Relaxed structures: PtAl with Co on 1 of 12 Pt sites and Ga on 6 of 12 Al sites

The cell and atoms relaxed within their starting symmetry. The learned potential PET-MAD chose the sites of any additives.

The crystal (Al6CoGa6Pt11), relaxed in r2SCAN:
24
Lattice="6.9084 -0.0026 0.0052 -3.4565 5.9868 -0.0038 0.0063 -0.0017 8.4559" pbc="T T T"
Al 2.792 2.39 0.434
Al 2.359 5.356 0.415
Ga -1.745 4.239 0.457
Pt 3.419 0.038 1.276
Ga 0.025 1.97 1.493
Pt 4.47 2.643 2.364
Pt 1.791 3.878 2.371
Co -2.685 5.558 2.419
Ga 5.219 0.284 3.258
Ga 2.381 1.351 3.263
Ga -0.647 4.368 3.256
Pt 0.04 1.977 4.078
Ga 3.471 3.998 4.309
Pt 4.14 1.593 5.231
Pt 1.026 4.578 5.235
Pt -1.77 5.772 5.224
Al 6.252 0.367 6.086
Al 1.716 2.226 6.088
Al -1.078 3.352 6.076
Pt 3.434 3.964 6.917
Al -0.001 5.981 7.134
Pt 5.172 1.738 8.022
Pt 0.664 3.6 8.022
Pt 1.055 0.569 8.057
